Relaxed point defects in LiGe2Cu3O6 (C2/m)

Each is one defect in a periodic cell, named by the atoms that it adds and removes. Nearby atoms may have rearranged, and its site needn't be the most stable one. Unless it was free, the lattice is the bulk crystal's, which may come from another functional.

One O vacancy (Cu24Ge16Li8O47, charge +2), loosely relaxed in r2SCAN:
95
Lattice="-8.3478 0 -5.688 1.6849 -8.6893 -5.7113 -1.6849 -8.6893 5.7113" pbc="T T T"
Cu -4.721 -8.687 -8.523
O -7.643 -13.069 -6.682
O -4.944 -11.451 -6.71
O -7.454 -10.254 -6.7
O -2.447 -10.235 -6.725
O -5.151 -8.689 -6.663
O -0.158 -8.69 -6.744
O -7.454 -7.126 -6.701
O -2.447 -7.143 -6.724
O -4.945 -5.928 -6.71
O -7.643 -4.31 -6.681
Li -5.835 -12.977 -5.71
Ge -3.337 -11.569 -5.702
Ge -5.853 -10.125 -5.676
Ge -0.843 -10.13 -5.709
Li -3.349 -8.689 -5.667
Ge -5.853 -7.254 -5.676
Ge -0.842 -7.249 -5.709
Ge -3.338 -5.809 -5.703
Li -5.834 -4.403 -5.709
O -6.743 -14.656 -4.669
O -4.034 -13.038 -4.697
O -6.739 -11.489 -4.701
O -1.726 -11.465 -4.701
O -4.239 -10.256 -4.675
O 0.793 -10.212 -4.707
O -1.531 -8.689 -4.692
O 0.793 -7.166 -4.707
O -4.239 -7.123 -4.675
O -6.739 -5.889 -4.701
O -1.727 -5.914 -4.702
O -4.035 -4.34 -4.696
O -6.743 -2.722 -4.669
O -6.568 -8.689 -4.644
Cu -4.238 -15.903 -2.864
Cu -6.657 -11.524 -2.878
Cu -1.669 -11.505 -2.851
Cu 0.84 -10.183 -2.857
Cu 0.841 -7.196 -2.858
Cu -6.656 -5.855 -2.878
Cu -1.669 -5.874 -2.851
Cu -4.239 -1.475 -2.864
Cu -6.671 -14.711 -2.834
Cu -1.653 -14.557 -2.844
Cu -4.142 -13.029 -2.849
Cu 0.818 -13.049 -2.842
Cu -9.184 -10.188 -2.827
Cu -4.175 -10.234 -2.834
Cu -6.765 -8.689 -2.789
Cu -1.67 -8.689 -2.849
Cu -9.184 -7.191 -2.827
Cu -4.176 -7.144 -2.834
Cu -4.143 -4.35 -2.849
Cu 0.819 -4.329 -2.841
Cu -1.654 -2.822 -2.844
Cu -6.671 -2.667 -2.833
O -1.613 -14.608 -1.001
O -4.3 -13.059 -1.008
O -6.586 -11.559 -1.041
O -1.613 -11.487 -1.001
O -4.13 -10.253 -0.988
O -9.127 -10.205 -0.959
O -1.811 -8.69 -1.007
O -9.127 -7.174 -0.958
O -4.129 -7.126 -0.987
O -1.613 -5.891 -1.002
O -6.585 -5.82 -1.041
O -4.3 -4.319 -1.007
O -1.613 -2.771 -1.001
O -6.92 -8.689 -0.879
Ge -7.472 -10.301 -0.101
Ge -7.472 -7.078 -0.101
Ge -0.033 -14.49 0.018
Li -2.502 -13.045 0.013
Ge -4.969 -11.622 0.008
Ge -0.005 -11.592 -0.003
Ge -2.499 -10.137 0.004
Li -5.001 -8.689 0.036
Li -0.002 -8.689 0.003
Ge -2.498 -7.241 0.005
Ge -4.969 -5.757 0.008
Ge -0.005 -5.788 -0.003
Li -2.502 -4.334 0.013
Ge -0.033 -2.888 0.018
O -0.693 -13.045 1.031
O -3.401 -11.474 1.025
O -0.899 -10.256 1.015
O -5.95 -10.242 0.995
O -3.212 -8.689 1.011
O -5.95 -7.137 0.995
O -0.898 -7.123 1.016
O -3.401 -5.905 1.025
O -0.693 -4.333 1.03
Cu -3.357 -8.689 2.845
Li -1.803 -8.69 5.549

One Ge vacancy (Cu24Ge15Li8O48, charge -4), relaxed in r2SCAN:
95
Lattice="-8.3478 0 -5.688 1.6849 -8.6893 -5.7113 -1.6849 -8.6893 5.7113" pbc="T T T"
Cu -7.496 -12.959 -8.555
Cu -7.5 -10.181 -8.524
Cu -5.013 -8.683 -8.536
O -7.52 -12.867 -6.784
O -4.933 -11.458 -6.7
O -2.442 -10.267 -6.719
O -7.46 -10.17 -6.671
O -5.144 -8.683 -6.684
O -0.133 -8.718 -6.741
O -2.494 -7.175 -6.698
O -7.45 -7.121 -6.683
O -4.963 -5.893 -6.678
O -7.637 -4.344 -6.684
Li -5.988 -13.117 -5.684
Ge -3.34 -11.592 -5.703
Ge -5.875 -10.146 -5.689
Ge -0.828 -10.108 -5.703
Li -3.316 -8.681 -5.71
Ge -5.845 -7.237 -5.679
Ge -0.704 -7.171 -5.719
Ge -3.31 -5.817 -5.714
Li -5.834 -4.338 -5.689
O -4.008 -13.03 -4.688
O -6.725 -11.456 -4.661
O -1.719 -11.488 -4.713
O 0.776 -10.269 -4.695
O -4.235 -10.246 -4.692
O -6.534 -8.67 -4.654
O -1.602 -8.718 -4.731
O -4.244 -7.132 -4.678
O -6.745 -5.888 -4.674
O -1.747 -5.895 -4.692
O -4.037 -4.355 -4.687
O -6.737 -2.792 -4.683
O -6.54 -14.568 -4.59
O 0.694 -7.337 -4.615
Cu -1.726 -14.609 -2.87
Cu -1.664 -11.506 -2.864
Cu -1.673 -8.692 -2.887
Cu -1.65 -5.863 -2.862
Cu -1.637 -2.814 -2.855
Cu -4.177 -15.849 -2.845
Cu -6.627 -14.61 -2.82
Cu -4.176 -13.057 -2.845
Cu -6.689 -11.506 -2.825
Cu -4.176 -10.229 -2.845
Cu -6.678 -8.693 -2.803
Cu -9.138 -7.202 -2.843
Cu -4.176 -7.164 -2.845
Cu 0.785 -7.204 -2.848
Cu -6.703 -5.863 -2.827
Cu -4.177 -4.359 -2.845
Cu -6.715 -2.814 -2.833
Cu -4.177 -1.546 -2.845
O -1.813 -14.567 -1.099
O -9.046 -7.338 -1.075
O -4.345 -13.03 -1.002
O -6.633 -11.487 -0.976
O -1.626 -11.456 -1.028
O -9.128 -10.269 -0.996
O -4.118 -10.246 -0.997
O -6.751 -8.718 -0.959
O -1.818 -8.67 -1.036
O -4.109 -7.132 -1.012
O -6.606 -5.896 -0.997
O -1.607 -5.888 -1.015
O -4.316 -4.355 -1.003
O -1.614 -2.792 -1.005
Li -0.002 -17.219 0
Li -2.364 -13.117 -0.006
Ge -0.001 -11.725 -0.001
Ge -5.011 -11.592 0.014
Ge -7.525 -10.108 0.014
Ge -2.477 -10.146 0
Li -5.036 -8.681 0.021
Li -0.002 -8.712 -0.001
Ge -7.65 -7.172 0.029
Ge -2.509 -7.237 -0.011
Ge -5.042 -5.817 0.024
Ge -0.001 -5.786 -0.001
Li -2.519 -4.338 -0.001
Ge -0.002 -2.881 -0.001
O -3.419 -11.458 1.012
O -5.911 -10.268 1.03
O -0.892 -10.171 0.981
O -3.209 -8.683 0.995
O -5.859 -7.175 1.008
O -0.903 -7.12 0.992
O -3.389 -5.893 0.989
O -0.714 -4.344 0.994
O -0.831 -12.867 1.094
O -8.221 -8.718 1.052
Cu -0.852 -10.182 2.833
Cu -3.34 -8.683 2.847
Cu -0.856 -12.959 2.865

One Ge vacancy (Cu24Ge15Li8O48, charge -3, atomic moments summing to 1.1 μB), relaxed in r2SCAN:
95
Lattice="-8.3478 0 -5.688 1.6849 -8.6893 -5.7113 -1.6849 -8.6893 5.7113" pbc="T T T"
Cu -7.494 -12.943 -8.555
Cu -7.502 -10.193 -8.523
Cu -5.023 -8.696 -8.539
O -7.535 -12.875 -6.787
O -4.933 -11.46 -6.702
O -2.441 -10.265 -6.721
O -7.461 -10.178 -6.672
O -5.146 -8.682 -6.69
O -0.132 -8.716 -6.742
O -2.491 -7.165 -6.705
O -7.45 -7.119 -6.685
O -4.961 -5.897 -6.687
O -7.639 -4.343 -6.688
Li -5.993 -13.118 -5.688
Ge -3.342 -11.587 -5.702
Ge -5.873 -10.148 -5.688
Ge -0.827 -10.111 -5.704
Li -3.321 -8.682 -5.713
Ge -5.846 -7.241 -5.678
Ge -0.708 -7.184 -5.708
Ge -3.314 -5.811 -5.707
Li -5.835 -4.337 -5.691
O -4.006 -13.031 -4.682
O -6.724 -11.46 -4.662
O -1.721 -11.485 -4.71
O 0.775 -10.268 -4.693
O -4.235 -10.244 -4.69
O -6.534 -8.673 -4.653
O -1.599 -8.712 -4.733
O -4.243 -7.129 -4.68
O -6.745 -5.891 -4.674
O -1.745 -5.897 -4.694
O -4.037 -4.352 -4.687
O -6.739 -2.79 -4.683
O -6.549 -14.583 -4.59
O 0.697 -7.326 -4.611
Cu -1.749 -14.626 -2.864
Cu -1.663 -11.493 -2.863
Cu -1.678 -8.692 -2.888
Cu -1.654 -5.867 -2.864
Cu -1.64 -2.812 -2.856
Cu -4.177 -15.812 -2.844
Cu -6.604 -14.626 -2.826
Cu -4.176 -13.041 -2.844
Cu -6.689 -11.493 -2.828
Cu -4.176 -10.222 -2.844
Cu -6.674 -8.692 -2.802
Cu -9.134 -7.207 -2.842
Cu -4.176 -7.163 -2.844
Cu 0.782 -7.209 -2.847
Cu -6.699 -5.867 -2.827
Cu -4.177 -4.356 -2.845
Cu -6.712 -2.812 -2.834
Cu -4.176 -1.554 -2.844
O -1.803 -14.583 -1.1
O -9.05 -7.327 -1.078
O -4.347 -13.031 -1.006
O -6.631 -11.485 -0.98
O -1.628 -11.46 -1.028
O -9.127 -10.269 -0.996
O -4.117 -10.245 -0.998
O -6.753 -8.712 -0.956
O -1.818 -8.673 -1.037
O -4.109 -7.129 -1.008
O -6.608 -5.897 -0.997
O -1.608 -5.89 -1.018
O -4.317 -4.352 -1.002
O -1.614 -2.79 -1.007
Li -0.002 -17.219 0
Li -2.36 -13.119 -0.002
Ge -0.002 -11.721 -0.001
Ge -5.011 -11.588 0.013
Ge -7.524 -10.111 0.014
Ge -2.478 -10.148 -0.001
Li -5.032 -8.682 0.024
Li -0.002 -8.712 -0.001
Ge -7.644 -7.183 0.018
Ge -2.505 -7.241 -0.011
Ge -5.041 -5.811 0.018
Ge -0.003 -5.784 -0.001
Li -2.517 -4.337 0.001
Ge -0.003 -2.881 -0.001
O -3.419 -11.46 1.012
O -5.911 -10.265 1.033
O -0.891 -10.178 0.983
O -3.205 -8.682 1
O -5.861 -7.165 1.016
O -0.902 -7.119 0.996
O -3.392 -5.897 0.997
O -0.714 -4.343 0.998
O -0.818 -12.876 1.098
O -8.22 -8.716 1.052
Cu -0.85 -10.194 2.833
Cu -3.329 -8.696 2.849
Cu -0.858 -12.943 2.865

One interstitial Ge atom (Cu24Ge17Li8O48, charge +2), loosely relaxed in r2SCAN:
97
Lattice="-8.3478 0 -5.688 1.6849 -8.6893 -5.7113 -1.6849 -8.6893 5.7113" pbc="T T T"
Li -6.714 -8.702 -10.943
Cu -4.997 -8.708 -8.553
O -7.669 -13.064 -6.73
O -4.963 -11.491 -6.734
O -7.472 -10.259 -6.7
O -2.449 -10.267 -6.712
O -5.163 -8.704 -6.722
O -7.472 -7.15 -6.7
O -2.453 -7.142 -6.711
O -4.965 -5.916 -6.735
O -7.666 -4.346 -6.729
O -0.114 -8.704 -6.551
Li -5.858 -13.052 -5.723
Ge -3.366 -11.609 -5.72
Ge -5.86 -10.153 -5.71
Ge -0.868 -10.169 -5.651
Li -3.367 -8.705 -5.706
Ge -5.861 -7.255 -5.711
Ge -3.367 -5.799 -5.721
Li -5.856 -4.356 -5.723
Ge -0.868 -7.238 -5.65
O -6.761 -14.62 -4.715
O -4.059 -13.06 -4.708
O -6.748 -11.506 -4.705
O -1.757 -11.523 -4.707
O -4.251 -10.266 -4.721
O 0.753 -10.318 -4.663
O -6.555 -8.704 -4.699
O -1.599 -8.704 -4.67
O -4.252 -7.142 -4.722
O 0.751 -7.089 -4.662
O -6.75 -5.904 -4.704
O -1.757 -5.884 -4.707
O -4.06 -4.35 -4.707
O -6.759 -2.79 -4.713
Cu -4.245 -15.806 -2.855
Cu -1.678 -14.662 -2.865
Cu -6.702 -14.578 -2.865
Cu -4.213 -13.042 -2.867
Cu -6.661 -11.544 -2.864
Cu -1.7 -11.549 -2.869
Cu -9.046 -10.458 -2.901
Cu -4.191 -10.249 -2.885
Cu -6.699 -8.704 -2.865
Cu -4.191 -7.16 -2.888
Cu -9.058 -6.964 -2.897
Cu -6.666 -5.868 -2.865
Cu -1.697 -5.855 -2.87
Cu -4.209 -4.375 -2.865
Cu 0.83 -4.389 -2.881
Cu -6.702 -2.828 -2.864
Cu -1.675 -2.743 -2.863
Cu -4.231 -1.607 -2.853
Cu 0.818 -10.266 -2.836
Cu -1.707 -8.705 -2.847
Cu 0.819 -7.14 -2.836
O -4.129 -7.113 -1.053
O -1.63 -14.643 -1.014
O -4.336 -13.054 -1.024
O -6.644 -11.482 -1.016
O -1.621 -11.522 -1.035
O -9.158 -10.258 -1.027
O -4.129 -10.295 -1.048
O -6.86 -8.705 -1.023
O -1.801 -8.705 -1.018
O -9.161 -7.155 -1.024
O -6.648 -5.925 -1.019
O -1.62 -5.888 -1.035
O -4.337 -4.355 -1.021
O -1.628 -2.764 -1.013
Li -5.036 -8.704 -0.261
Ge -2.511 -10.181 -0.066
Ge -2.513 -7.228 -0.068
Ge -0.03 -14.486 -0.011
Li -2.53 -13.056 -0.034
Ge -5.031 -11.612 -0.013
Ge -0.007 -11.608 -0.031
Ge -7.536 -10.154 -0.001
Li -0.006 -8.704 -0.005
Ge -7.536 -7.256 -0.003
Ge -5.034 -5.8 -0.016
Ge -0.007 -5.801 -0.029
Li -2.531 -4.355 -0.014
Ge -0.028 -2.924 -0.01
O -3.285 -8.703 0.873
O -0.718 -13.042 0.989
O -3.424 -11.462 1.001
O -5.93 -10.265 0.998
O -0.916 -10.274 0.969
O -8.224 -8.706 1.025
O -5.932 -7.146 0.996
O -0.918 -7.132 0.97
O -3.428 -5.945 1
O -0.721 -4.366 0.989
Ge -4.025 -8.693 2.623
Cu -0.86 -4.332 2.83
Cu -1.957 -8.718 3.692

One interstitial Ge atom (Cu24Ge17Li8O48, charge +1, atomic moments summing to 0.8 μB), loosely relaxed in r2SCAN:
97
Lattice="-8.3478 0 -5.688 1.6849 -8.6893 -5.7113 -1.6849 -8.6893 5.7113" pbc="T T T"
Li -6.732 -8.702 -10.822
Cu -4.967 -8.704 -8.553
O -7.673 -13.058 -6.728
O -4.969 -11.496 -6.735
O -7.47 -10.261 -6.703
O -2.457 -10.269 -6.708
O -5.159 -8.704 -6.722
O -7.47 -7.149 -6.702
O -2.459 -7.14 -6.707
O -4.969 -5.913 -6.735
O -7.672 -4.352 -6.728
O -0.133 -8.704 -6.51
Li -5.861 -13.054 -5.725
Ge -3.366 -11.61 -5.73
Ge -5.862 -10.155 -5.714
Li -3.37 -8.705 -5.712
Ge -5.862 -7.253 -5.713
Ge -3.366 -5.798 -5.728
Li -5.861 -4.356 -5.727
Ge -0.881 -10.167 -5.644
Ge -0.882 -7.242 -5.642
O -6.763 -14.612 -4.711
O -4.058 -13.06 -4.715
O -6.753 -11.508 -4.713
O -1.759 -11.529 -4.705
O -4.257 -10.272 -4.725
O 0.747 -10.323 -4.656
O -6.559 -8.705 -4.704
O -1.631 -8.705 -4.657
O -4.258 -7.137 -4.724
O 0.746 -7.087 -4.655
O -6.753 -5.901 -4.712
O -1.76 -5.88 -4.703
O -4.059 -4.348 -4.715
O -6.763 -2.797 -4.711
Cu -4.184 -15.888 -2.864
Cu -1.675 -14.687 -2.866
Cu -6.687 -14.576 -2.866
Cu -4.207 -13.056 -2.872
Cu -6.679 -11.552 -2.87
Cu -1.71 -11.567 -2.87
Cu -9.063 -10.452 -2.909
Cu -4.198 -10.267 -2.893
Cu -6.723 -8.705 -2.87
Cu -4.199 -7.143 -2.892
Cu -9.064 -6.958 -2.908
Cu -6.679 -5.857 -2.87
Cu -1.707 -5.843 -2.87
Cu -4.209 -4.355 -2.871
Cu 0.829 -4.377 -2.881
Cu -6.689 -2.835 -2.865
Cu -1.678 -2.728 -2.866
Cu -4.176 -1.516 -2.865
Cu 0.817 -10.289 -2.833
Cu -1.719 -8.703 -2.846
Cu 0.817 -7.121 -2.832
O -4.133 -10.296 -1.063
O -4.134 -7.114 -1.062
O -1.635 -14.646 -1.008
O -4.334 -13.053 -1.026
O -6.648 -11.497 -1.026
O -1.633 -11.523 -1.039
O -9.148 -10.282 -1.02
O -6.873 -8.704 -1.029
O -1.781 -8.705 -1.029
O -9.149 -7.128 -1.019
O -6.65 -5.912 -1.026
O -1.633 -5.886 -1.039
O -4.334 -4.357 -1.025
O -1.634 -2.764 -1.01
Li -5.044 -8.705 -0.205
Ge -2.52 -10.169 -0.068
Ge -2.519 -7.24 -0.07
Ge -0.034 -14.487 -0.011
Li -2.535 -13.051 -0.022
Ge -5.035 -11.604 -0.022
Ge -0.015 -11.608 -0.034
Ge -7.537 -10.161 -0.007
Li -0.016 -8.705 0.002
Ge -7.537 -7.248 -0.007
Ge -5.036 -5.806 -0.021
Ge -0.014 -5.801 -0.034
Li -2.535 -4.358 -0.024
Ge -0.034 -2.923 -0.013
O -3.303 -8.704 0.831
O -0.726 -13.043 0.985
O -3.429 -11.463 0.993
O -5.938 -10.266 0.974
O -0.916 -10.28 0.951
O -8.229 -8.705 1.02
O -5.939 -7.143 0.975
O -0.916 -7.129 0.951
O -3.428 -5.947 0.992
O -0.726 -4.366 0.985
Ge -3.837 -8.699 2.652
Cu -0.857 -4.343 2.829
Cu -1.879 -8.707 3.769

O in place of one Li atom (Cu24Ge16Li7O49, charge -1), loosely relaxed in r2SCAN:
96
Lattice="-8.3478 0 -5.688 1.6849 -8.6893 -5.7113 -1.6849 -8.6893 5.7113" pbc="T T T"
O -7.007 -9.317 -10.01
Cu -4.876 -8.658 -8.51
Cu -7.292 -9.654 -8.288
O -2.484 -10.247 -6.755
O -0.169 -8.707 -6.765
O -7.643 -13 -6.735
O -4.97 -11.467 -6.704
O -5.118 -8.689 -6.665
O -7.437 -7.151 -6.687
O -2.424 -7.133 -6.73
O -4.937 -5.904 -6.718
O -7.629 -4.386 -6.745
O -7.456 -10.19 -6.581
Ge -0.87 -10.139 -5.808
Li -5.852 -13.037 -5.713
Ge -3.351 -11.596 -5.729
Li -3.321 -8.675 -5.701
Ge -5.823 -7.232 -5.689
Ge -0.781 -7.249 -5.729
Ge -3.315 -5.796 -5.728
Li -5.832 -4.338 -5.7
Ge -5.832 -10.137 -5.641
Li -8.352 -8.69 -5.618
O -1.753 -11.487 -4.754
O -6.733 -14.563 -4.701
O -4.038 -13.035 -4.717
O -6.732 -11.494 -4.665
O 0.608 -10.548 -4.699
O -4.216 -10.251 -4.692
O -6.514 -8.668 -4.652
O -1.505 -8.701 -4.727
O -4.214 -7.121 -4.7
O 0.718 -6.936 -4.679
O -6.729 -5.894 -4.694
O -1.728 -5.893 -4.732
O -4.033 -4.348 -4.721
O -6.764 -2.787 -4.697
Cu -4.163 -15.842 -2.867
Cu -6.688 -14.555 -2.856
Cu -1.656 -14.557 -2.897
Cu -4.177 -13.035 -2.875
Cu -1.692 -11.498 -2.9
Cu -4.159 -10.224 -2.855
Cu -1.633 -8.697 -2.877
Cu -4.158 -7.148 -2.861
Cu 0.835 -7.096 -2.856
Cu -1.656 -5.876 -2.886
Cu -9.172 -4.368 -2.872
Cu -4.181 -4.347 -2.879
Cu -1.675 -2.85 -2.912
Cu -4.205 -1.533 -2.885
Cu -6.706 -11.521 -2.829
Cu -6.676 -8.673 -2.828
Cu -6.685 -5.853 -2.849
Cu -6.728 -2.799 -2.846
O -1.605 -14.588 -1.063
O -1.634 -2.83 -1.078
O -4.324 -13.028 -1.035
O -6.648 -11.472 -0.994
O -1.596 -11.45 -1.05
O -9.138 -10.285 -1.008
O -4.127 -10.235 -1.02
O -6.832 -8.686 -1.01
O -1.806 -8.691 -1.03
O -9.101 -7.075 -1.015
O -4.116 -7.136 -1.022
O -6.619 -5.894 -1.009
O -1.598 -5.922 -1.037
O -4.327 -4.345 -1.037
Ge 0.019 -2.94 -0.092
Ge 0.006 -14.48 -0.04
Li -2.5 -13.041 -0.046
Ge -5.03 -11.582 -0.021
Ge -0.001 -11.575 -0.009
Ge -7.567 -10.108 0.024
Ge -2.513 -10.139 -0.027
Li -5.037 -8.688 0.007
Ge -7.536 -7.233 0.008
Ge -2.507 -7.246 -0.025
Ge -5.014 -5.793 -0.016
Ge 0.005 -5.821 -0.014
Li -2.507 -4.35 -0.034
O -0.704 -12.998 0.964
O -3.404 -11.49 0.962
O -5.908 -10.262 0.991
O -0.925 -10.246 1.004
O -3.215 -8.689 0.986
O -0.902 -7.152 0.995
O -5.883 -7.102 0.997
O -3.388 -5.887 0.97
O -0.693 -4.385 0.962
O -8.017 -8.65 1.092
Cu -0.831 -13.055 2.807
Cu -0.871 -10.209 2.848
Cu -3.333 -8.691 2.832
Cu -0.845 -7.167 2.845

O in place of one Cu atom (Cu23Ge16Li8O49, charge -1), loosely relaxed in r2SCAN:
96
Lattice="-8.3478 0 -5.688 1.6849 -8.6893 -5.7113 -1.6849 -8.6893 5.7113" pbc="T T T"
Cu -7.5 -10.25 -8.548
Cu -4.959 -8.699 -8.534
O -7.632 -13.023 -6.722
O -4.938 -11.482 -6.7
O -7.444 -10.251 -6.7
O -2.428 -10.249 -6.71
O -5.135 -8.694 -6.693
O -0.113 -8.684 -6.715
O -2.457 -7.143 -6.722
O -4.949 -5.899 -6.702
O -7.642 -4.355 -6.704
O -7.455 -7.141 -6.613
Ge -8.332 -14.453 -5.722
Li -5.832 -13.033 -5.678
Ge -8.345 -11.578 -5.689
Ge -3.326 -11.589 -5.702
Ge -5.836 -10.137 -5.69
Ge -0.816 -10.143 -5.706
Li -3.35 -8.693 -5.695
Ge -5.877 -7.234 -5.696
Ge -0.863 -7.242 -5.733
Ge -8.325 -5.824 -5.692
Ge -3.351 -5.797 -5.7
Li -5.847 -4.352 -5.696
Li -8.336 -0.028 -5.668
O -6.743 -14.591 -4.693
O -4.029 -13.039 -4.691
O -6.734 -11.49 -4.689
O -1.713 -11.486 -4.704
O -4.22 -10.259 -4.689
O 0.793 -10.257 -4.709
O -6.519 -8.712 -4.658
O -1.523 -8.694 -4.706
O -4.237 -7.134 -4.695
O 0.791 -7.124 -4.749
O -1.724 -5.911 -4.719
O -4.03 -4.341 -4.691
O -6.737 -2.791 -4.687
O -6.714 -5.861 -4.64
O 0.719 -6.879 -3.27
Cu -4.211 -15.858 -2.852
Cu -1.674 -14.567 -2.862
Cu -1.656 -11.497 -2.856
Cu -1.688 -8.686 -2.858
Cu -1.552 -5.952 -2.863
Cu 0.843 -4.517 -2.871
Cu -9.177 -4.335 -2.852
Cu -1.653 -2.835 -2.858
Cu -6.746 -14.581 -2.837
Cu -4.187 -13.044 -2.847
Cu -6.698 -11.533 -2.84
Cu -9.184 -10.246 -2.836
Cu -4.161 -10.22 -2.844
Cu -6.677 -8.708 -2.826
Cu -4.147 -7.155 -2.85
Cu -6.669 -5.852 -2.816
Cu -4.155 -4.355 -2.845
Cu -6.686 -2.818 -2.838
Cu -4.18 -1.527 -2.845
O -1.611 -14.601 -1.021
O -4.315 -13.039 -1.001
O -6.627 -11.479 -0.992
O -1.608 -11.477 -1.01
O -9.135 -10.25 -0.985
O -4.12 -10.249 -0.997
O -6.829 -8.691 -0.985
O -1.815 -8.695 -1.01
O -9.145 -7.144 -0.979
O -4.122 -7.139 -0.998
O -6.634 -5.903 -0.978
O -1.605 -5.914 -1.002
O -4.316 -4.35 -1
O -1.609 -2.789 -1.013
Li 0.015 -8.665 -0.057
Li -2.51 -13.038 0.006
Ge -5.016 -11.589 0.008
Ge -7.527 -10.144 0.021
Ge -2.504 -10.137 0.002
Li -5.015 -8.692 0.009
Ge -7.531 -7.245 0.029
Ge -2.499 -7.238 0
Ge -5.015 -5.8 0.009
Li -2.494 -4.363 -0.02
Ge 0.004 -2.919 -0.015
O -0.701 -13.037 0.979
O -3.402 -11.481 1.006
O -5.912 -10.248 1.018
O -0.895 -10.245 1.003
O -8.225 -8.696 1.038
O -3.215 -8.693 1.012
O -5.915 -7.141 1.017
O -0.923 -7.135 1.035
O -3.412 -5.901 1.008
O -0.704 -4.356 0.997
Cu -3.334 -8.695 2.859
Cu -0.86 -7.187 2.866

O in place of one Cu atom (Cu23Ge16Li8O49, charge -3), loosely relaxed in r2SCAN:
96
Lattice="-8.3478 0 -5.688 1.6849 -8.6893 -5.7113 -1.6849 -8.6893 5.7113" pbc="T T T"
Cu -7.502 -10.242 -8.545
Cu -4.967 -8.676 -8.506
Cu -5.62 -6.028 -8.476
O -0.186 -8.755 -6.81
O -7.638 -13.053 -6.712
O -4.951 -11.516 -6.674
O -7.431 -10.251 -6.697
O -2.455 -10.285 -6.72
O -5.116 -8.726 -6.658
O -2.452 -7.173 -6.741
O -4.949 -5.946 -6.66
O -7.596 -4.261 -6.624
O -7.44 -7.271 -6.468
Ge -0.807 -7.255 -5.766
Ge -3.328 -11.617 -5.703
Ge -5.829 -10.158 -5.665
Ge -0.827 -10.155 -5.736
Li -8.343 -8.696 -5.657
Li -3.328 -8.706 -5.702
Ge -8.285 -5.824 -5.747
Ge -3.333 -5.826 -5.711
Li -5.83 -4.36 -5.689
Ge -8.344 -2.898 -5.652
Li -5.878 -13.066 -5.636
Ge -5.847 -7.256 -5.629
O 0.791 -7.267 -4.937
O -1.719 -5.938 -4.757
O -6.782 -14.603 -4.668
O -4.025 -13.053 -4.683
O -6.737 -11.499 -4.684
O -1.706 -11.514 -4.728
O -4.2 -10.286 -4.684
O 0.773 -10.251 -4.704
O -1.541 -8.723 -4.741
O -4.201 -7.169 -4.665
O -4.019 -4.35 -4.693
O -6.468 -8.757 -4.589
O -6.697 -5.846 -4.617
O -6.728 -2.752 -4.637
Cu -4.214 -15.867 -2.856
Cu -1.665 -14.512 -2.892
Cu -1.665 -11.499 -2.887
Cu -1.696 -8.67 -2.893
Cu -1.193 -5.989 -2.916
O 0.769 -6.014 -2.852
Cu -4.177 -4.362 -2.855
Cu -1.583 -2.859 -2.865
Cu -4.144 -13.039 -2.841
Cu -6.771 -11.542 -2.826
Cu -4.163 -10.233 -2.843
Cu -6.657 -8.743 -2.775
Cu -9.185 -7.179 -2.836
Cu -4.1 -7.16 -2.837
Cu -6.682 -5.821 -2.798
Cu -9.186 -4.382 -2.836
Cu -6.677 -2.813 -2.804
Cu -4.177 -1.546 -2.849
O -1.648 -14.535 -1.074
O -1.613 -11.441 -1.054
O -4.327 -13.037 -1.009
O -6.636 -11.471 -0.972
O -9.136 -10.214 -0.953
O -4.13 -10.245 -1.002
O -1.809 -8.685 -1.04
O -9.101 -7.127 -1.019
O -4.114 -7.139 -0.998
O -6.628 -5.893 -0.962
O -1.574 -5.908 -1.012
O -4.317 -4.365 -1.011
O -1.605 -2.809 -1.007
O -6.815 -8.681 -0.947
Ge -0.056 -14.511 0.044
Li -2.513 -13.048 -0.007
Ge -5.015 -11.595 0.008
Ge 0.002 -11.589 -0.039
Ge -7.532 -10.126 0.043
Ge -2.497 -10.128 -0.022
Li -5.015 -8.686 0.01
Ge -7.563 -7.22 0.049
Ge -2.471 -7.222 -0.022
Ge -5.015 -5.81 0.009
Li -2.467 -4.374 -0.048
O -0.744 -12.954 0.932
O -3.394 -11.474 0.99
O -5.898 -10.246 1.021
O -0.893 -10.216 0.973
O -3.216 -8.684 0.97
O -5.916 -7.138 1.02
O -0.927 -7.126 1.034
O -3.405 -5.894 0.985
O -0.703 -4.366 1.016
O -8.22 -8.685 1.064
Cu -3.372 -8.744 2.798
Cu -0.853 -12.823 2.852
Cu -0.841 -10.281 2.854
Li -1.686 -8.696 5.669
